Relaxed structures from a DFT study of O at the (10-11)[1-210] symmetric tilt grain boundary in hcp Ru

They can include metastable forms and reference structures, such as a clean host or a free molecule. Learned potentials proposed many of the starting structures, and made any amorphous part.

A periodic cell (1 O and 139 Ru atoms), relaxed in r2SCAN with the first 20 atoms held:
140
Lattice="6.7603 -4.8633 0 6.7603 4.8633 0 0 0 28.8611" pbc="T T T"
Ru 6.084 -2.667 0
Ru 8.788 -2.667 0
Ru 2.028 -0.428 0
Ru 4.732 -0.428 0
Ru 7.436 -0.428 0
Ru 10.14 -0.428 0
Ru 12.844 -0.428 0
Ru 4.732 2.196 0
Ru 7.436 2.196 0
Ru 10.14 2.196 0
Ru 7.436 -4.095 1.885
Ru 3.38 0.768 1.885
Ru 6.084 0.768 1.885
Ru 8.788 0.768 1.885
Ru 11.492 0.768 1.885
Ru 7.436 -4.095 26.977
Ru 3.38 0.768 26.977
Ru 6.084 0.768 26.977
Ru 8.788 0.768 26.977
Ru 11.492 0.768 26.977
Ru 4.73 -1.518 2.278
Ru 7.435 -1.517 2.28
Ru 10.139 -1.518 2.278
Ru 6.082 3.346 2.277
Ru 8.787 3.346 2.278
Ru 6.083 -3.006 3.975
Ru 8.789 -3.007 3.975
Ru 4.731 1.857 3.977
Ru 7.436 1.857 3.977
Ru 10.14 1.857 3.977
Ru 0.675 -0.388 4.3
Ru 3.379 -0.389 4.298
Ru 6.081 -0.389 4.296
Ru 8.789 -0.389 4.296
Ru 11.492 -0.388 4.298
Ru 4.73 -1.877 6.023
Ru 7.435 -1.874 6.013
Ru 10.141 -1.877 6.023
Ru 6.081 2.986 6.019
Ru 8.789 2.986 6.019
Ru 6.084 -4.117 6.361
Ru 2.025 0.746 6.361
Ru 4.729 0.745 6.364
Ru 7.434 0.741 6.368
Ru 10.14 0.745 6.364
Ru 3.377 -0.753 8.068
Ru 11.493 -0.753 8.068
Ru 6.081 -0.745 8.06
Ru 8.788 -0.746 8.06
Ru 7.435 4.111 8.068
Ru 4.742 -2.985 8.428
Ru 7.434 -2.998 8.415
Ru 3.365 1.878 8.428
Ru 6.087 1.868 8.415
Ru 8.781 1.868 8.415
Ru 2.024 0.386 10.133
Ru 4.735 0.377 10.14
Ru 10.133 0.377 10.14
Ru 12.845 0.386 10.133
Ru 7.434 0.39 10.164
Ru 6.071 -1.856 10.437
Ru 8.796 -1.855 10.438
Ru 3.372 -1.866 10.455
Ru 4.736 2.998 10.455
Ru 7.434 2.985 10.463
Ru 7.434 -3.394 12.122
Ru 6.102 1.496 12.138
Ru 8.767 1.496 12.138
Ru 4.733 -3.336 12.159
Ru 3.375 1.528 12.16
Ru 2.045 -0.777 12.537
Ru 4.694 -0.765 12.533
Ru 10.174 -0.766 12.532
Ru 6.061 4.086 12.537
O 7.435 -1.703 13.189
Ru 0.673 0.382 14.434
Ru 3.377 0.391 14.436
Ru 6.113 0.401 14.386
Ru 8.754 0.4 14.387
Ru 11.49 0.392 14.435
Ru 7.434 2.638 14.428
Ru 3.383 -2.232 14.46
Ru 6.014 -2.232 14.478
Ru 8.853 -2.232 14.48
Ru 4.724 2.631 14.46
Ru 2.021 -0.788 16.322
Ru 4.736 -0.789 16.312
Ru 7.432 -0.768 16.312
Ru 10.129 -0.788 16.311
Ru 6.084 4.076 16.322
Ru 4.732 -3.367 16.71
Ru 7.434 -3.372 16.721
Ru 3.375 1.496 16.71
Ru 6.082 1.496 16.682
Ru 8.786 1.496 16.682
Ru 3.378 -1.879 18.402
Ru 6.081 -1.874 18.409
Ru 8.786 -1.875 18.409
Ru 4.729 2.984 18.402
Ru 7.434 2.972 18.396
Ru 2.025 0.37 18.728
Ru 4.732 0.366 18.733
Ru 7.433 0.365 18.724
Ru 10.135 0.366 18.733
Ru 12.842 0.369 18.729
Ru 4.73 -3.006 20.446
Ru 7.434 -3.006 20.448
Ru 3.376 1.857 20.446
Ru 6.082 1.858 20.446
Ru 8.785 1.858 20.446
Ru 3.379 -0.762 20.792
Ru 6.083 -0.76 20.793
Ru 8.786 -0.76 20.793
Ru 11.49 -0.762 20.792
Ru 7.434 4.098 20.791
Ru 6.083 -4.129 22.496
Ru 2.026 0.735 22.496
Ru 4.73 0.736 22.498
Ru 7.434 0.736 22.497
Ru 10.138 0.736 22.498
Ru 4.732 -1.885 22.845
Ru 7.435 -1.885 22.846
Ru 10.139 -1.885 22.845
Ru 6.083 2.979 22.843
Ru 8.787 2.979 22.843
Ru 0.675 -0.395 24.564
Ru 3.379 -0.395 24.564
Ru 6.083 -0.395 24.565
Ru 8.788 -0.395 24.565
Ru 11.491 -0.395 24.565
Ru 6.083 -3.013 24.885
Ru 8.788 -3.013 24.885
Ru 4.731 1.851 24.886
Ru 7.435 1.851 24.887
Ru 10.14 1.851 24.886
Ru 4.731 -1.52 26.584
Ru 7.435 -1.52 26.584
Ru 10.139 -1.52 26.584
Ru 6.083 3.343 26.584
Ru 8.787 3.343 26.584

A periodic cell (1 O and 140 Ru atoms), relaxed in r2SCAN with the first 20 atoms held:
141
Lattice="6.7603 -4.8633 0 6.7603 4.8633 0 0 0 28.8611" pbc="T T T"
Ru 6.084 -2.667 0
Ru 8.788 -2.667 0
Ru 2.028 -0.428 0
Ru 4.732 -0.428 0
Ru 7.436 -0.428 0
Ru 10.14 -0.428 0
Ru 12.844 -0.428 0
Ru 4.732 2.196 0
Ru 7.436 2.196 0
Ru 10.14 2.196 0
Ru 7.436 -4.095 1.885
Ru 3.38 0.768 1.885
Ru 6.084 0.768 1.885
Ru 8.788 0.768 1.885
Ru 11.492 0.768 1.885
Ru 7.436 -4.095 26.977
Ru 3.38 0.768 26.977
Ru 6.084 0.768 26.977
Ru 8.788 0.768 26.977
Ru 11.492 0.768 26.977
Ru 4.73 -1.517 2.27
Ru 7.435 -1.517 2.271
Ru 10.139 -1.516 2.271
Ru 6.083 3.346 2.272
Ru 8.786 3.348 2.272
Ru 6.084 -3.003 3.964
Ru 8.788 -3.003 3.965
Ru 4.732 1.86 3.966
Ru 7.435 1.86 3.966
Ru 10.14 1.86 3.965
Ru 0.674 -0.387 4.287
Ru 3.38 -0.385 4.285
Ru 6.083 -0.384 4.287
Ru 8.786 -0.385 4.286
Ru 11.492 -0.387 4.288
Ru 4.731 -1.868 6
Ru 7.435 -1.868 6
Ru 10.137 -1.873 5.998
Ru 6.083 2.989 6.006
Ru 8.789 2.991 5.998
Ru 6.082 -4.109 6.349
Ru 4.729 0.75 6.346
Ru 2.024 0.75 6.344
Ru 7.435 0.75 6.347
Ru 10.14 0.75 6.343
Ru 3.372 -0.736 8.041
Ru 6.083 -0.742 8.046
Ru 8.793 -0.737 8.041
Ru 11.486 -0.739 8.047
Ru 7.44 4.125 8.047
Ru 4.72 -2.975 8.389
Ru 7.443 -2.975 8.389
Ru 3.381 1.879 8.392
Ru 6.082 1.885 8.399
Ru 8.782 1.879 8.392
Ru 12.842 0.41 10.035
Ru 2.034 0.394 10.112
Ru 4.713 0.383 10.112
Ru 7.45 0.383 10.113
Ru 10.13 0.394 10.112
Ru 3.362 -1.862 10.437
Ru 6.081 -1.862 10.435
Ru 8.8 -1.862 10.436
Ru 4.725 3.015 10.422
Ru 7.437 3.016 10.422
Ru 6.082 1.341 12.06
Ru 4.688 -3.296 12.154
Ru 7.476 -3.297 12.154
Ru 3.389 1.507 12.157
Ru 8.775 1.507 12.157
Ru 12.841 -0.487 12.352
Ru 2.021 -0.759 12.535
Ru 10.14 -0.759 12.535
Ru 4.711 -0.783 12.55
Ru 7.449 -0.784 12.55
O 6.081 2.769 13.399
Ru 3.391 -2.248 14.441
Ru 8.771 -2.248 14.44
Ru 0.668 0.391 14.43
Ru 3.353 0.364 14.448
Ru 8.808 0.364 14.448
Ru 11.493 0.391 14.43
Ru 6.081 -2.224 14.462
Ru 6.08 0.372 14.462
Ru 4.566 2.604 14.62
Ru 7.596 2.605 14.622
Ru 4.731 -0.791 16.337
Ru 7.43 -0.791 16.336
Ru 2.03 -0.78 16.37
Ru 10.129 -0.781 16.37
Ru 6.08 4.086 16.357
Ru 4.73 -3.368 16.727
Ru 7.433 -3.368 16.727
Ru 3.376 1.49 16.738
Ru 8.787 1.49 16.737
Ru 6.081 1.488 16.758
Ru 3.373 -1.882 18.436
Ru 6.081 -1.878 18.431
Ru 8.789 -1.882 18.435
Ru 4.729 2.983 18.438
Ru 7.433 2.982 18.438
Ru 12.841 0.365 18.75
Ru 2.017 0.362 18.771
Ru 4.724 0.363 18.755
Ru 7.437 0.362 18.754
Ru 10.145 0.362 18.77
Ru 4.733 -3.004 20.472
Ru 7.429 -3.004 20.472
Ru 3.376 1.854 20.469
Ru 6.081 1.854 20.471
Ru 8.786 1.854 20.469
Ru 3.379 -0.764 20.817
Ru 6.082 -0.765 20.816
Ru 8.785 -0.764 20.818
Ru 11.492 -0.762 20.818
Ru 7.433 4.101 20.818
Ru 6.082 -4.127 22.517
Ru 2.026 0.734 22.516
Ru 4.731 0.733 22.514
Ru 7.433 0.733 22.514
Ru 10.138 0.735 22.516
Ru 4.73 -1.886 22.862
Ru 7.435 -1.886 22.861
Ru 10.141 -1.886 22.861
Ru 6.083 2.977 22.861
Ru 8.786 2.977 22.861
Ru 0.675 -0.396 24.576
Ru 3.378 -0.396 24.575
Ru 6.083 -0.395 24.575
Ru 8.788 -0.396 24.575
Ru 11.492 -0.396 24.575
Ru 6.083 -3.013 24.898
Ru 8.787 -3.013 24.897
Ru 4.731 1.85 24.897
Ru 7.436 1.85 24.897
Ru 10.139 1.85 24.897
Ru 4.73 -1.521 26.591
Ru 7.435 -1.521 26.591
Ru 10.138 -1.521 26.591
Ru 6.083 3.342 26.591
Ru 8.787 3.342 26.591

A periodic cell (1 O and 140 Ru atoms), relaxed in r2SCAN with the first 20 atoms held:
141
Lattice="6.7603 -4.8633 0 6.7603 4.8633 0 0 0 28.8611" pbc="T T T"
Ru 6.084 -2.667 0
Ru 8.788 -2.667 0
Ru 2.028 -0.428 0
Ru 4.732 -0.428 0
Ru 7.436 -0.428 0
Ru 10.14 -0.428 0
Ru 12.844 -0.428 0
Ru 4.732 2.196 0
Ru 7.436 2.196 0
Ru 10.14 2.196 0
Ru 7.436 -4.095 1.885
Ru 3.38 0.768 1.885
Ru 6.084 0.768 1.885
Ru 8.788 0.768 1.885
Ru 11.492 0.768 1.885
Ru 7.436 -4.095 26.977
Ru 3.38 0.768 26.977
Ru 6.084 0.768 26.977
Ru 8.788 0.768 26.977
Ru 11.492 0.768 26.977
Ru 4.73 -1.52 2.27
Ru 7.434 -1.519 2.27
Ru 10.138 -1.519 2.27
Ru 6.082 3.344 2.27
Ru 8.786 3.343 2.27
Ru 6.083 -3.011 3.963
Ru 8.787 -3.011 3.962
Ru 4.731 1.853 3.963
Ru 7.435 1.852 3.964
Ru 10.139 1.853 3.963
Ru 0.674 -0.394 4.285
Ru 3.379 -0.394 4.285
Ru 6.082 -0.394 4.286
Ru 8.787 -0.395 4.285
Ru 11.491 -0.394 4.285
Ru 4.73 -1.883 5.999
Ru 7.434 -1.884 5.999
Ru 10.139 -1.884 5.999
Ru 6.082 2.98 5.999
Ru 8.786 2.981 5.998
Ru 6.081 -4.126 6.343
Ru 2.025 0.74 6.343
Ru 4.729 0.737 6.343
Ru 7.434 0.737 6.346
Ru 10.137 0.737 6.345
Ru 3.378 -0.758 8.041
Ru 6.081 -0.759 8.042
Ru 8.786 -0.759 8.041
Ru 11.49 -0.759 8.041
Ru 7.434 4.105 8.041
Ru 4.727 -3.004 8.387
Ru 7.433 -3.001 8.389
Ru 3.376 1.862 8.389
Ru 6.082 1.86 8.387
Ru 8.785 1.861 8.387
Ru 2.024 0.375 10.103
Ru 4.729 0.371 10.101
Ru 7.432 0.367 10.1
Ru 10.137 0.367 10.101
Ru 12.841 0.371 10.101
Ru 3.385 -1.871 10.42
Ru 6.077 -1.878 10.419
Ru 8.784 -1.875 10.418
Ru 4.732 2.986 10.42
Ru 7.423 2.992 10.42
Ru 4.724 -3.368 12.119
Ru 7.431 -3.367 12.125
Ru 3.379 1.496 12.126
Ru 6.086 1.495 12.12
Ru 8.785 1.541 12.084
Ru 2.023 -0.781 12.51
Ru 4.729 -0.796 12.511
Ru 7.428 -0.798 12.51
Ru 10.14 -0.798 12.51
Ru 6.077 4.067 12.51
Ru 8.784 0.373 14.269
Ru 8.784 -2.275 14.378
Ru 3.378 -2.223 14.353
Ru 6.056 -2.24 14.371
Ru 0.656 0.389 14.413
Ru 3.391 0.389 14.413
Ru 6.076 0.388 14.406
Ru 11.49 0.388 14.406
Ru 4.751 2.623 14.368
Ru 7.429 2.641 14.354
O 8.785 0.108 16.155
Ru 7.248 -0.979 16.316
Ru 10.32 -0.981 16.318
Ru 4.709 -0.785 16.304
Ru 2.023 -0.688 16.285
Ru 6.098 4.079 16.305
Ru 4.73 -3.368 16.722
Ru 7.423 -3.421 16.736
Ru 3.388 1.44 16.736
Ru 6.079 1.495 16.722
Ru 8.786 1.83 16.873
Ru 6.086 -1.864 18.43
Ru 8.786 -1.87 18.416
Ru 4.724 2.999 18.431
Ru 3.428 -1.817 18.487
Ru 7.382 3.046 18.487
Ru 4.749 0.387 18.749
Ru 7.419 0.409 18.75
Ru 12.821 0.387 18.749
Ru 2.024 0.382 18.751
Ru 10.15 0.408 18.75
Ru 4.722 -2.992 20.482
Ru 7.431 -2.991 20.463
Ru 3.378 1.872 20.464
Ru 6.088 1.871 20.482
Ru 8.785 1.876 20.473
Ru 3.378 -0.744 20.837
Ru 6.083 -0.748 20.807
Ru 8.786 -0.745 20.808
Ru 11.489 -0.748 20.808
Ru 7.434 4.12 20.836
Ru 6.082 -4.114 22.521
Ru 4.731 0.749 22.521
Ru 7.435 0.744 22.514
Ru 10.137 0.744 22.514
Ru 2.026 0.756 22.521
Ru 4.732 -1.872 22.864
Ru 7.434 -1.872 22.86
Ru 10.14 -1.872 22.86
Ru 6.082 2.992 22.865
Ru 8.787 2.994 22.866
Ru 0.674 -0.385 24.578
Ru 3.379 -0.385 24.578
Ru 6.083 -0.388 24.576
Ru 8.787 -0.388 24.575
Ru 11.491 -0.388 24.576
Ru 6.083 -3.005 24.898
Ru 8.787 -3.003 24.898
Ru 4.731 1.859 24.898
Ru 7.435 1.858 24.898
Ru 10.139 1.858 24.898
Ru 4.73 -1.519 26.592
Ru 7.434 -1.519 26.592
Ru 10.139 -1.518 26.592
Ru 6.082 3.345 26.592
Ru 8.787 3.345 26.592

A slab (1 O and 140 Ru atoms), relaxed in r2SCAN with the first 20 atoms held:
141
Lattice="6.7603 -4.8633 0 6.7603 4.8633 0 0 0 39.89" pbc="T T F"
Ru 7.432 -4.081 17.035
Ru 3.376 0.782 17.035
Ru 6.08 0.782 17.035
Ru 8.784 0.782 17.035
Ru 11.488 0.782 17.035
Ru 6.08 -2.662 18.92
Ru 8.784 -2.662 18.92
Ru 2.024 -0.418 18.92
Ru 4.728 -0.418 18.92
Ru 7.432 -0.418 18.92
Ru 10.136 -0.418 18.92
Ru 12.84 -0.418 18.92
Ru 4.728 2.201 18.92
Ru 7.432 2.201 18.92
Ru 10.136 2.201 18.92
Ru 7.432 -4.086 20.806
Ru 3.376 0.777 20.806
Ru 6.08 0.777 20.806
Ru 8.784 0.777 20.806
Ru 11.488 0.777 20.806
Ru 2.023 -0.716 6.502
Ru 4.727 -0.716 6.502
Ru 7.432 -0.716 6.502
Ru 10.136 -0.716 6.502
Ru 6.08 4.147 6.502
Ru 4.726 -3.374 6.782
Ru 7.431 -3.374 6.782
Ru 3.374 1.49 6.782
Ru 6.079 1.49 6.782
Ru 8.783 1.489 6.782
Ru 3.374 -1.839 8.439
Ru 6.078 -1.839 8.439
Ru 8.783 -1.839 8.439
Ru 4.726 3.024 8.439
Ru 7.43 3.024 8.439
Ru 2.021 0.398 8.764
Ru 4.726 0.398 8.764
Ru 7.43 0.398 8.764
Ru 10.134 0.398 8.764
Ru 12.838 0.398 8.764
Ru 4.727 -2.984 10.515
Ru 7.431 -2.984 10.515
Ru 3.374 1.88 10.515
Ru 6.079 1.88 10.515
Ru 8.783 1.88 10.515
Ru 3.375 -0.74 10.854
Ru 6.079 -0.74 10.854
Ru 8.784 -0.74 10.854
Ru 11.488 -0.74 10.854
Ru 7.431 4.123 10.854
Ru 6.079 -4.108 12.552
Ru 2.023 0.756 12.552
Ru 4.727 0.756 12.552
Ru 7.431 0.756 12.552
Ru 10.136 0.756 12.552
Ru 4.727 -1.864 12.903
Ru 7.431 -1.864 12.903
Ru 10.135 -1.864 12.903
Ru 6.079 2.999 12.903
Ru 8.783 2.999 12.903
Ru 0.671 -0.38 14.626
Ru 3.375 -0.38 14.626
Ru 6.079 -0.38 14.626
Ru 8.784 -0.38 14.626
Ru 11.488 -0.38 14.626
Ru 6.08 -2.996 14.941
Ru 8.784 -2.996 14.941
Ru 4.728 1.867 14.941
Ru 7.432 1.867 14.941
Ru 10.136 1.867 14.941
Ru 4.727 -1.507 16.642
Ru 7.431 -1.507 16.642
Ru 10.135 -1.507 16.642
Ru 6.079 3.356 16.642
Ru 8.783 3.356 16.642
Ru 4.728 -1.509 21.198
Ru 7.432 -1.509 21.199
Ru 10.136 -1.509 21.199
Ru 6.079 3.354 21.198
Ru 8.784 3.354 21.197
Ru 6.08 -2.999 22.898
Ru 8.785 -2.999 22.896
Ru 4.729 1.864 22.897
Ru 7.432 1.864 22.897
Ru 10.137 1.863 22.897
Ru 0.672 -0.382 23.219
Ru 3.375 -0.382 23.219
Ru 6.08 -0.382 23.218
Ru 8.784 -0.383 23.217
Ru 11.488 -0.382 23.218
Ru 4.727 -1.87 24.939
Ru 7.433 -1.871 24.939
Ru 10.136 -1.871 24.939
Ru 6.081 2.994 24.939
Ru 8.784 2.993 24.938
Ru 6.079 -4.112 25.285
Ru 2.024 0.747 25.281
Ru 7.432 0.749 25.285
Ru 10.135 0.749 25.285
Ru 4.728 0.751 25.285
Ru 3.375 -0.743 26.994
Ru 6.081 -0.743 26.991
Ru 8.784 -0.742 26.995
Ru 11.487 -0.743 26.991
Ru 7.432 4.12 26.994
Ru 4.73 -2.987 27.333
Ru 7.434 -2.987 27.338
Ru 3.374 1.877 27.338
Ru 6.078 1.876 27.333
Ru 8.784 1.874 27.334
Ru 4.726 0.385 29.037
Ru 7.433 0.383 29.039
Ru 10.135 0.383 29.039
Ru 12.842 0.385 29.037
Ru 2.024 0.383 29.051
Ru 3.374 -1.859 29.386
Ru 6.086 -1.862 29.375
Ru 8.783 -1.866 29.387
Ru 4.721 3.001 29.375
Ru 7.433 3.004 29.385
Ru 7.42 -3.353 31.135
Ru 4.728 -3.336 31.123
Ru 3.385 1.51 31.135
Ru 6.077 1.527 31.122
Ru 8.783 1.516 31.128
Ru 2.023 -0.716 31.44
Ru 4.742 -0.725 31.429
Ru 6.063 4.138 31.429
Ru 7.438 -0.73 31.463
Ru 10.128 -0.73 31.463
Ru 3.374 -2.246 33.1
Ru 6.036 -2.22 33.107
Ru 4.77 2.643 33.107
Ru 7.431 2.618 33.1
Ru 8.783 -2.266 33.154
Ru 6.062 0.407 33.376
Ru 8.783 0.405 33.379
Ru 11.504 0.406 33.377
Ru 0.667 0.405 33.455
Ru 3.379 0.406 33.456
O 2.021 1.254 34.661

A slab (1 O and 140 Ru atoms), relaxed in r2SCAN with the first 20 atoms held:
141
Lattice="6.7603 -4.8633 0 6.7603 4.8633 0 0 0 39.89" pbc="T T F"
Ru 7.432 -4.081 17.035
Ru 3.376 0.782 17.035
Ru 6.08 0.782 17.035
Ru 8.784 0.782 17.035
Ru 11.488 0.782 17.035
Ru 6.08 -2.662 18.92
Ru 8.784 -2.662 18.92
Ru 2.024 -0.418 18.92
Ru 4.728 -0.418 18.92
Ru 7.432 -0.418 18.92
Ru 10.136 -0.418 18.92
Ru 12.84 -0.418 18.92
Ru 4.728 2.201 18.92
Ru 7.432 2.201 18.92
Ru 10.136 2.201 18.92
Ru 7.432 -4.086 20.806
Ru 3.376 0.777 20.806
Ru 6.08 0.777 20.806
Ru 8.784 0.777 20.806
Ru 11.488 0.777 20.806
Ru 2.024 -0.716 6.502
Ru 4.728 -0.716 6.502
Ru 7.432 -0.716 6.502
Ru 10.137 -0.716 6.502
Ru 6.08 4.147 6.502
Ru 4.727 -3.374 6.782
Ru 7.431 -3.374 6.782
Ru 3.375 1.49 6.782
Ru 6.079 1.49 6.782
Ru 8.783 1.49 6.782
Ru 3.375 -1.839 8.439
Ru 6.079 -1.839 8.439
Ru 8.783 -1.839 8.439
Ru 4.727 3.024 8.439
Ru 7.431 3.024 8.439
Ru 2.022 0.398 8.764
Ru 4.726 0.398 8.764
Ru 7.43 0.398 8.764
Ru 10.134 0.398 8.764
Ru 12.839 0.398 8.764
Ru 4.727 -2.984 10.514
Ru 7.431 -2.984 10.514
Ru 3.375 1.88 10.514
Ru 6.079 1.88 10.514
Ru 8.783 1.88 10.515
Ru 3.376 -0.74 10.854
Ru 6.08 -0.74 10.854
Ru 8.784 -0.74 10.854
Ru 11.488 -0.74 10.854
Ru 7.432 4.123 10.854
Ru 6.08 -4.108 12.552
Ru 2.024 0.756 12.552
Ru 4.728 0.756 12.552
Ru 7.432 0.756 12.552
Ru 10.136 0.756 12.552
Ru 4.728 -1.864 12.903
Ru 7.432 -1.864 12.903
Ru 10.136 -1.864 12.903
Ru 6.08 2.999 12.903
Ru 8.784 2.999 12.903
Ru 0.672 -0.38 14.626
Ru 3.376 -0.38 14.626
Ru 6.08 -0.38 14.626
Ru 8.784 -0.38 14.626
Ru 11.488 -0.38 14.626
Ru 6.08 -2.996 14.941
Ru 8.784 -2.996 14.941
Ru 4.728 1.867 14.941
Ru 7.432 1.867 14.941
Ru 10.136 1.867 14.941
Ru 4.728 -1.507 16.642
Ru 7.432 -1.507 16.642
Ru 10.136 -1.507 16.642
Ru 6.079 3.356 16.642
Ru 8.784 3.356 16.642
Ru 4.727 -1.508 21.198
Ru 7.431 -1.508 21.198
Ru 10.135 -1.508 21.198
Ru 6.079 3.355 21.198
Ru 8.783 3.355 21.198
Ru 6.079 -2.998 22.897
Ru 8.784 -2.998 22.896
Ru 4.728 1.866 22.897
Ru 7.431 1.866 22.898
Ru 10.136 1.866 22.898
Ru 0.67 -0.381 23.218
Ru 3.375 -0.381 23.218
Ru 6.079 -0.381 23.219
Ru 8.783 -0.38 23.217
Ru 11.487 -0.381 23.219
Ru 4.727 -1.867 24.939
Ru 7.432 -1.867 24.939
Ru 10.134 -1.867 24.939
Ru 6.078 2.997 24.939
Ru 8.782 2.994 24.937
Ru 6.079 -4.109 25.283
Ru 2.022 0.753 25.283
Ru 4.726 0.754 25.284
Ru 7.429 0.754 25.283
Ru 10.135 0.754 25.283
Ru 3.375 -0.738 26.995
Ru 6.077 -0.738 26.992
Ru 8.782 -0.735 26.99
Ru 11.488 -0.737 26.992
Ru 7.429 4.125 26.996
Ru 4.727 -2.985 27.335
Ru 7.432 -2.983 27.335
Ru 3.372 1.88 27.335
Ru 6.077 1.878 27.335
Ru 8.782 1.886 27.335
Ru 2.022 0.394 29.036
Ru 4.728 0.386 29.032
Ru 7.431 0.387 29.043
Ru 10.133 0.387 29.042
Ru 12.836 0.386 29.032
Ru 3.372 -1.861 29.389
Ru 6.08 -1.861 29.382
Ru 8.781 -1.849 29.375
Ru 4.722 3.002 29.382
Ru 7.431 3.002 29.389
Ru 4.721 -3.328 31.127
Ru 7.423 -3.338 31.133
Ru 3.379 1.525 31.133
Ru 6.08 1.535 31.127
Ru 8.781 1.513 31.135
Ru 2.021 -0.708 31.41
Ru 4.731 -0.701 31.451
Ru 7.42 -0.714 31.451
Ru 10.142 -0.713 31.451
Ru 6.072 4.162 31.451
Ru 3.361 -2.254 33.15
Ru 6.084 -2.249 33.114
Ru 8.781 -2.227 33.084
Ru 4.719 2.614 33.113
Ru 7.439 2.609 33.148
Ru 0.626 0.374 33.43
Ru 3.416 0.374 33.43
Ru 6.074 0.426 33.385
Ru 8.781 0.363 33.402
Ru 11.487 0.427 33.384
O 2.026 -0.875 34.288

A slab (1 O and 140 Ru atoms), relaxed in r2SCAN with the first 20 atoms held:
141
Lattice="6.7603 -4.8633 0 6.7603 4.8633 0 0 0 39.89" pbc="T T F"
Ru 7.432 -4.081 17.035
Ru 3.376 0.782 17.035
Ru 6.08 0.782 17.035
Ru 8.784 0.782 17.035
Ru 11.488 0.782 17.035
Ru 6.08 -2.662 18.92
Ru 8.784 -2.662 18.92
Ru 2.024 -0.418 18.92
Ru 4.728 -0.418 18.92
Ru 7.432 -0.418 18.92
Ru 10.136 -0.418 18.92
Ru 12.84 -0.418 18.92
Ru 4.728 2.201 18.92
Ru 7.432 2.201 18.92
Ru 10.136 2.201 18.92
Ru 7.432 -4.086 20.806
Ru 3.376 0.777 20.806
Ru 6.08 0.777 20.806
Ru 8.784 0.777 20.806
Ru 11.488 0.777 20.806
Ru 2.024 -0.717 6.502
Ru 4.728 -0.717 6.502
Ru 7.432 -0.717 6.502
Ru 10.136 -0.717 6.502
Ru 6.08 4.146 6.502
Ru 4.727 -3.374 6.782
Ru 7.431 -3.374 6.782
Ru 3.375 1.489 6.782
Ru 6.079 1.489 6.782
Ru 8.783 1.489 6.782
Ru 3.375 -1.839 8.439
Ru 6.079 -1.839 8.439
Ru 8.783 -1.839 8.439
Ru 4.727 3.024 8.439
Ru 7.431 3.024 8.439
Ru 2.022 0.398 8.764
Ru 4.726 0.398 8.764
Ru 7.43 0.398 8.764
Ru 10.134 0.398 8.764
Ru 12.838 0.398 8.764
Ru 4.727 -2.984 10.514
Ru 7.431 -2.984 10.514
Ru 3.375 1.879 10.514
Ru 6.079 1.879 10.514
Ru 8.783 1.879 10.514
Ru 3.376 -0.74 10.853
Ru 6.08 -0.74 10.853
Ru 8.784 -0.74 10.853
Ru 11.488 -0.74 10.853
Ru 7.432 4.123 10.853
Ru 6.08 -4.108 12.552
Ru 2.024 0.755 12.552
Ru 4.728 0.755 12.552
Ru 7.432 0.755 12.552
Ru 10.136 0.755 12.552
Ru 4.728 -1.864 12.903
Ru 7.432 -1.864 12.903
Ru 10.136 -1.864 12.903
Ru 6.08 2.999 12.903
Ru 8.784 2.999 12.903
Ru 0.672 -0.38 14.625
Ru 3.376 -0.38 14.626
Ru 6.08 -0.38 14.626
Ru 8.784 -0.38 14.626
Ru 11.488 -0.38 14.626
Ru 6.08 -2.996 14.941
Ru 8.784 -2.996 14.941
Ru 4.728 1.867 14.941
Ru 7.432 1.867 14.941
Ru 10.136 1.867 14.941
Ru 4.727 -1.507 16.642
Ru 7.432 -1.507 16.642
Ru 10.136 -1.507 16.642
Ru 6.079 3.356 16.642
Ru 8.784 3.356 16.642
Ru 4.727 -1.508 21.198
Ru 7.431 -1.508 21.198
Ru 10.135 -1.508 21.198
Ru 6.079 3.355 21.198
Ru 8.783 3.355 21.198
Ru 6.079 -2.998 22.898
Ru 8.784 -2.998 22.898
Ru 4.727 1.865 22.898
Ru 7.431 1.866 22.898
Ru 10.136 1.866 22.898
Ru 0.671 -0.38 23.217
Ru 3.375 -0.381 23.218
Ru 6.079 -0.381 23.218
Ru 8.783 -0.381 23.218
Ru 11.487 -0.381 23.218
Ru 4.727 -1.867 24.939
Ru 7.43 -1.867 24.937
Ru 10.134 -1.867 24.939
Ru 6.079 2.996 24.939
Ru 8.782 2.996 24.938
Ru 6.078 -4.11 25.284
Ru 2.021 0.754 25.284
Ru 4.726 0.753 25.284
Ru 7.43 0.752 25.283
Ru 10.134 0.753 25.285
Ru 3.374 -0.739 26.99
Ru 6.077 -0.739 26.995
Ru 8.782 -0.739 26.995
Ru 11.486 -0.739 26.99
Ru 7.43 4.125 26.991
Ru 4.726 -2.984 27.337
Ru 7.43 -2.985 27.334
Ru 3.373 1.879 27.337
Ru 6.078 1.879 27.337
Ru 8.781 1.879 27.337
Ru 2.022 0.384 29.046
Ru 4.725 0.384 29.035
Ru 7.429 0.389 29.036
Ru 10.134 0.384 29.035
Ru 12.837 0.384 29.046
Ru 3.377 -1.861 29.376
Ru 6.083 -1.859 29.381
Ru 8.775 -1.859 29.381
Ru 4.72 3.003 29.376
Ru 7.429 3.005 29.381
Ru 4.727 -3.326 31.129
Ru 7.428 -3.343 31.111
Ru 3.368 1.536 31.13
Ru 6.075 1.526 31.123
Ru 8.782 1.526 31.122
Ru 2.026 -0.7 31.452
Ru 4.73 -0.718 31.459
Ru 7.429 -0.71 31.459
Ru 10.129 -0.717 31.459
Ru 6.07 4.164 31.452
Ru 3.383 -2.235 33.105
Ru 4.714 2.627 33.106
Ru 7.429 2.631 33.103
Ru 6.06 -2.249 33.172
Ru 8.796 -2.247 33.17
Ru 0.669 0.352 33.425
Ru 3.43 0.378 33.39
Ru 6.084 0.436 33.379
Ru 8.774 0.437 33.379
Ru 11.427 0.378 33.39
O 7.431 -2.856 34.526
